Relaxed structures from a DFT study of the reaction SiH2Cl2(g) → SiH2Cl* + Cl* (dissociative adsorption) at the two atoms of one dimer (bare Si and bare Si) on otherwise H-covered Si(001)-2×1, with one As atom in the nearest like top site that isn't bonded to the site

They can include metastable forms and reference structures, such as a clean host or a free molecule. Learned potentials proposed many of the starting structures, and made any amorphous part.

A slab (AsCl2H47Si112), relaxed in r2SCAN+rVV10 with the first 64 atoms held:
162
Lattice="15.3748 0 0 0 15.3748 0 0 0 27.5" pbc="T T F"
H 1.922 0.789 6
H 5.766 0.789 6
H 9.609 0.789 6
H 13.453 0.789 6
H 1.922 3.055 6
H 5.766 3.055 6
H 9.609 3.055 6
H 13.453 3.055 6
H 1.922 4.633 6
H 5.766 4.633 6
H 9.609 4.633 6
H 13.453 4.633 6
H 1.922 6.899 6
H 5.766 6.899 6
H 9.609 6.899 6
H 13.453 6.899 6
H 1.922 8.476 6
H 5.766 8.476 6
H 9.609 8.476 6
H 13.453 8.476 6
H 1.922 10.742 6
H 5.766 10.742 6
H 9.609 10.742 6
H 13.453 10.742 6
H 1.922 12.32 6
H 5.766 12.32 6
H 9.609 12.32 6
H 13.453 12.32 6
H 1.922 14.586 6
H 5.766 14.586 6
H 9.609 14.586 6
H 13.453 14.586 6
Si 1.922 1.922 6.968
Si 5.766 1.922 6.968
Si 9.609 1.922 6.968
Si 13.453 1.922 6.968
Si 1.922 5.766 6.968
Si 5.766 5.766 6.968
Si 9.609 5.766 6.968
Si 13.453 5.766 6.968
Si 1.922 9.609 6.968
Si 5.766 9.609 6.968
Si 9.609 9.609 6.968
Si 13.453 9.609 6.968
Si 1.922 13.453 6.968
Si 5.766 13.453 6.968
Si 9.609 13.453 6.968
Si 13.453 13.453 6.968
Si 0 1.922 8.327
Si 3.844 1.922 8.327
Si 7.687 1.922 8.327
Si 11.531 1.922 8.327
Si 0 5.766 8.327
Si 3.844 5.766 8.327
Si 7.687 5.766 8.327
Si 11.531 5.766 8.327
Si 0 9.609 8.327
Si 3.844 9.609 8.327
Si 7.687 9.609 8.327
Si 11.531 9.609 8.327
Si 0 13.453 8.327
Si 3.844 13.453 8.327
Si 7.687 13.453 8.327
Si 11.531 13.453 8.327
Si 3.881 0.002 9.689
Si 7.654 0 9.684
Si 11.567 -0.001 9.683
Si 15.343 0.001 9.685
Si 3.87 3.843 9.682
Si 7.648 3.842 9.677
Si 11.571 3.843 9.677
Si 15.337 3.846 9.688
Si 3.879 7.685 9.688
Si 7.66 7.688 9.684
Si 11.572 7.689 9.683
Si 15.339 7.686 9.687
Si 3.872 11.531 9.684
Si 7.651 11.533 9.681
Si 11.563 11.532 9.685
Si 15.335 11.53 9.688
Si 9.61 3.836 10.931
Si 1.923 0.001 10.96
Si 1.918 3.844 10.96
Si 1.922 7.686 10.96
Si 9.616 7.696 10.952
Si 1.918 11.53 10.959
Si 9.604 11.539 10.952
Si 9.61 15.367 10.952
Si 5.774 0.005 11.136
Si 13.453 0.002 11.128
Si 5.76 3.84 11.118
Si 13.447 3.853 11.136
Si 5.775 7.681 11.129
Si 13.454 7.686 11.137
Si 5.763 11.534 11.123
Si 13.446 11.523 11.137
Si 9.618 1.923 12.248
Si 9.651 5.758 12.24
Si 1.923 1.923 12.277
Si 1.919 5.765 12.278
Si 1.919 9.608 12.276
Si 9.643 9.618 12.269
Si 1.921 13.452 12.275
Si 9.61 13.453 12.276
Si 5.774 1.936 12.539
Si 13.449 1.928 12.529
Si 5.767 5.752 12.53
Si 5.759 9.607 12.52
Si 13.434 9.602 12.548
Si 5.768 13.452 12.532
Si 13.451 13.454 12.528
Si 13.428 5.769 12.553
Si 7.831 1.965 13.748
Si 7.832 5.678 13.721
Si 7.797 9.638 13.745
Si 0.107 1.924 13.77
Si 3.736 1.925 13.773
Si 11.407 1.925 13.759
Si 0.103 5.768 13.772
Si 3.734 5.761 13.773
Si 11.388 5.84 13.802
Si 11.407 9.543 13.807
Si 0.105 9.606 13.77
Si 3.733 9.609 13.77
Si 0.108 13.452 13.768
Si 3.734 13.453 13.768
Si 7.799 13.46 13.773
Si 11.422 13.451 13.77
Si 8.693 7.663 14.639
Si 10.764 3.864 14.937
Si 0.718 0 14.987
Si 3.127 0 14.988
Si 8.402 0.028 14.981
Si 10.809 0.004 14.983
Si 0.714 3.846 14.991
Si 3.122 3.843 14.995
Si 0.721 7.687 14.992
Si 3.13 7.686 14.99
Si 0.716 11.529 14.987
Si 3.125 11.531 14.988
Si 8.436 11.537 14.994
Si 10.843 11.513 14.98
As 8.312 3.84 15.196
Si 10.967 7.691 15.247
H 0.185 0 16.382
H 3.661 -0.002 16.382
H 7.861 0.036 16.373
H 11.345 0.016 16.377
H 0.179 3.842 16.385
H 3.66 3.845 16.388
H 11.247 3.835 16.352
H 0.192 7.687 16.388
H 3.673 7.688 16.382
H 0.184 11.532 16.382
H 3.662 11.53 16.381
H 7.883 11.508 16.381
H 11.358 11.537 16.382
Cl 7.461 7.639 17.004
H 9.605 5.734 17.432
Si 8.996 6.832 18.19
H 9.882 7.939 18.568
Cl 8.074 6.095 19.851

A slab (AsCl2H47Si112), relaxed in r2SCAN+rVV10 with the first 64 atoms held:
162
Lattice="15.3748 0 0 0 15.3748 0 0 0 27.5" pbc="T T F"
H 1.922 0.789 6
H 5.766 0.789 6
H 9.609 0.789 6
H 13.453 0.789 6
H 1.922 3.055 6
H 5.766 3.055 6
H 9.609 3.055 6
H 13.453 3.055 6
H 1.922 4.633 6
H 5.766 4.633 6
H 9.609 4.633 6
H 13.453 4.633 6
H 1.922 6.899 6
H 5.766 6.899 6
H 9.609 6.899 6
H 13.453 6.899 6
H 1.922 8.476 6
H 5.766 8.476 6
H 9.609 8.476 6
H 13.453 8.476 6
H 1.922 10.742 6
H 5.766 10.742 6
H 9.609 10.742 6
H 13.453 10.742 6
H 1.922 12.32 6
H 5.766 12.32 6
H 9.609 12.32 6
H 13.453 12.32 6
H 1.922 14.586 6
H 5.766 14.586 6
H 9.609 14.586 6
H 13.453 14.586 6
Si 1.922 1.922 6.968
Si 5.766 1.922 6.968
Si 9.609 1.922 6.968
Si 13.453 1.922 6.968
Si 1.922 5.766 6.968
Si 5.766 5.766 6.968
Si 9.609 5.766 6.968
Si 13.453 5.766 6.968
Si 1.922 9.609 6.968
Si 5.766 9.609 6.968
Si 9.609 9.609 6.968
Si 13.453 9.609 6.968
Si 1.922 13.453 6.968
Si 5.766 13.453 6.968
Si 9.609 13.453 6.968
Si 13.453 13.453 6.968
Si 0 1.922 8.327
Si 3.844 1.922 8.327
Si 7.687 1.922 8.327
Si 11.531 1.922 8.327
Si 0 5.766 8.327
Si 3.844 5.766 8.327
Si 7.687 5.766 8.327
Si 11.531 5.766 8.327
Si 0 9.609 8.327
Si 3.844 9.609 8.327
Si 7.687 9.609 8.327
Si 11.531 9.609 8.327
Si 0 13.453 8.327
Si 3.844 13.453 8.327
Si 7.687 13.453 8.327
Si 11.531 13.453 8.327
Si 3.88 0.002 9.688
Si 7.653 0 9.682
Si 11.568 -0.001 9.682
Si 15.344 0.001 9.684
Si 3.87 3.843 9.68
Si 7.645 3.841 9.673
Si 11.57 3.844 9.677
Si 15.338 3.845 9.687
Si 3.88 7.685 9.69
Si 7.663 7.688 9.688
Si 11.572 7.689 9.687
Si 15.34 7.687 9.689
Si 3.87 11.531 9.684
Si 7.648 11.533 9.678
Si 11.565 11.531 9.684
Si 15.336 11.529 9.688
Si 9.605 3.835 10.924
Si 9.602 11.542 10.945
Si 9.609 15.371 10.947
Si 1.923 0 10.959
Si 1.919 3.843 10.959
Si 1.922 7.687 10.963
Si 9.619 7.699 10.966
Si 1.917 11.528 10.962
Si 5.773 0.006 11.134
Si 13.455 0.002 11.126
Si 5.759 3.837 11.116
Si 13.449 3.849 11.134
Si 5.778 7.68 11.132
Si 13.454 7.688 11.143
Si 5.762 11.535 11.121
Si 13.448 11.523 11.139
Si 9.618 1.924 12.244
Si 9.641 5.751 12.245
Si 1.924 1.922 12.276
Si 1.923 5.763 12.276
Si 1.916 9.608 12.282
Si 9.64 9.63 12.279
Si 1.921 13.453 12.274
Si 9.607 13.457 12.266
Si 5.774 1.935 12.539
Si 13.451 1.926 12.529
Si 5.766 5.746 12.53
Si 5.757 9.611 12.52
Si 5.765 13.454 12.528
Si 13.455 13.455 12.526
Si 13.441 5.764 12.551
Si 13.444 9.605 12.559
Si 7.834 1.961 13.746
Si 7.818 5.654 13.743
Si 0.109 1.922 13.77
Si 3.737 1.923 13.772
Si 11.408 1.92 13.755
Si 0.111 5.765 13.772
Si 3.736 5.758 13.772
Si 11.396 5.801 13.792
Si 0.109 9.605 13.789
Si 3.734 9.61 13.769
Si 11.414 9.575 13.817
Si 7.785 9.654 13.761
Si 0.11 13.452 13.769
Si 3.735 13.454 13.766
Si 7.797 13.466 13.765
Si 11.42 13.457 13.755
Si 8.717 7.659 14.534
Si 0.719 -0.001 14.988
Si 3.128 -0.001 14.988
Si 8.402 0.026 14.977
Si 10.809 0.001 14.978
Si 0.716 3.843 14.992
Si 3.124 3.84 14.996
Si 10.765 3.844 14.951
Si 0.733 7.679 14.998
Si 3.139 7.684 14.986
Si 0.724 11.534 14.995
Si 3.131 11.533 14.988
Si 10.836 11.542 14.989
Si 8.433 11.555 15
As 8.316 3.821 15.211
Si 10.924 7.676 15.156
H 0.185 -0.001 16.382
H 7.86 0.033 16.368
H 11.35 0.008 16.369
H 0.179 3.842 16.385
H 3.662 3.843 16.388
H 11.257 3.825 16.36
H 0.224 7.656 16.398
H 3.681 7.685 16.378
H 3.672 11.534 16.379
H 7.882 11.535 16.387
H 0.204 11.553 16.393
H 11.344 11.616 16.388
H 3.664 15.372 16.381
Cl 13.41 9.554 17.385
H 10.549 9.546 17.795
Si 11.746 8.975 18.433
H 11.728 7.508 18.535
Cl 11.877 9.753 20.324

A slab (AsCl2H47Si112), relaxed in r2SCAN+rVV10 with the first 64 atoms held:
162
Lattice="15.3748 0 0 0 15.3748 0 0 0 27.5" pbc="T T F"
H 1.922 0.789 6
H 5.766 0.789 6
H 9.609 0.789 6
H 13.453 0.789 6
H 1.922 3.055 6
H 5.766 3.055 6
H 9.609 3.055 6
H 13.453 3.055 6
H 1.922 4.633 6
H 5.766 4.633 6
H 9.609 4.633 6
H 13.453 4.633 6
H 1.922 6.899 6
H 5.766 6.899 6
H 9.609 6.899 6
H 13.453 6.899 6
H 1.922 8.476 6
H 5.766 8.476 6
H 9.609 8.476 6
H 13.453 8.476 6
H 1.922 10.742 6
H 5.766 10.742 6
H 9.609 10.742 6
H 13.453 10.742 6
H 1.922 12.32 6
H 5.766 12.32 6
H 9.609 12.32 6
H 13.453 12.32 6
H 1.922 14.586 6
H 5.766 14.586 6
H 9.609 14.586 6
H 13.453 14.586 6
Si 1.922 1.922 6.968
Si 5.766 1.922 6.968
Si 9.609 1.922 6.968
Si 13.453 1.922 6.968
Si 1.922 5.766 6.968
Si 5.766 5.766 6.968
Si 9.609 5.766 6.968
Si 13.453 5.766 6.968
Si 1.922 9.609 6.968
Si 5.766 9.609 6.968
Si 9.609 9.609 6.968
Si 13.453 9.609 6.968
Si 1.922 13.453 6.968
Si 5.766 13.453 6.968
Si 9.609 13.453 6.968
Si 13.453 13.453 6.968
Si 0 1.922 8.327
Si 3.844 1.922 8.327
Si 7.687 1.922 8.327
Si 11.531 1.922 8.327
Si 0 5.766 8.327
Si 3.844 5.766 8.327
Si 7.687 5.766 8.327
Si 11.531 5.766 8.327
Si 0 9.609 8.327
Si 3.844 9.609 8.327
Si 7.687 9.609 8.327
Si 11.531 9.609 8.327
Si 0 13.453 8.327
Si 3.844 13.453 8.327
Si 7.687 13.453 8.327
Si 11.531 13.453 8.327
Si 3.881 0.002 9.689
Si 7.655 -0.001 9.684
Si 11.567 -0.001 9.683
Si 15.343 0.001 9.685
Si 3.87 3.844 9.682
Si 7.647 3.842 9.676
Si 11.57 3.843 9.677
Si 15.336 3.846 9.689
Si 3.879 7.685 9.688
Si 7.661 7.687 9.685
Si 11.572 7.688 9.684
Si 15.34 7.686 9.688
Si 3.873 11.531 9.684
Si 7.649 11.533 9.679
Si 11.565 11.532 9.683
Si 15.336 11.529 9.688
Si 9.608 3.836 10.929
Si 9.604 11.543 10.945
Si 1.923 0.001 10.96
Si 1.919 3.845 10.961
Si 1.923 7.686 10.961
Si 9.617 7.695 10.954
Si 1.919 11.53 10.96
Si 9.61 15.368 10.952
Si 5.774 0.005 11.136
Si 13.453 0.002 11.128
Si 5.759 3.84 11.119
Si 13.446 3.853 11.137
Si 5.776 7.68 11.13
Si 13.453 7.685 11.139
Si 5.763 11.534 11.123
Si 13.447 11.523 11.137
Si 9.617 1.923 12.247
Si 9.647 5.755 12.245
Si 1.923 1.923 12.277
Si 1.921 5.765 12.28
Si 1.92 9.608 12.277
Si 9.642 9.624 12.262
Si 1.921 13.453 12.274
Si 9.61 13.453 12.275
Si 5.775 1.935 12.54
Si 13.448 1.927 12.53
Si 5.769 5.751 12.533
Si 5.76 9.607 12.52
Si 13.435 9.602 12.548
Si 5.768 13.452 12.532
Si 13.451 13.454 12.528
Si 13.429 5.768 12.555
Si 7.833 1.966 13.749
Si 7.83 5.669 13.734
Si 7.799 9.639 13.743
Si 0.107 1.924 13.77
Si 3.737 1.925 13.773
Si 11.406 1.926 13.758
Si 0.104 5.767 13.773
Si 3.736 5.761 13.776
Si 11.386 5.83 13.806
Si 11.404 9.546 13.803
Si 0.105 9.605 13.77
Si 3.735 9.608 13.771
Si 0.109 13.452 13.768
Si 3.734 13.453 13.768
Si 7.8 13.459 13.772
Si 11.422 13.451 13.769
Si 8.72 7.66 14.592
Si 10.764 3.858 14.948
Si 0.718 0 14.987
Si 3.127 0 14.988
Si 8.402 0.027 14.979
Si 10.809 0.004 14.981
Si 0.714 3.845 14.992
Si 3.122 3.842 14.996
Si 0.721 7.687 14.993
Si 3.13 7.686 14.991
Si 0.717 11.529 14.987
Si 3.126 11.532 14.988
Si 8.437 11.536 14.993
Si 10.843 11.514 14.98
As 8.312 3.834 15.208
Si 10.961 7.689 15.234
H 0.185 -0.001 16.382
H 7.862 0.035 16.371
H 11.346 0.015 16.375
H 0.179 3.841 16.386
H 3.659 3.842 16.389
H 11.256 3.823 16.357
H 0.192 7.688 16.389
H 3.668 7.689 16.385
H 0.185 11.532 16.383
H 3.662 11.532 16.382
H 7.884 11.506 16.381
H 11.357 11.535 16.383
H 3.661 15.373 16.382
Cl 7.194 7.697 17.061
H 9.679 8.65 18.169
Cl 9.54 5.771 18.469
Si 8.69 7.613 18.496
H 8.012 7.819 19.786
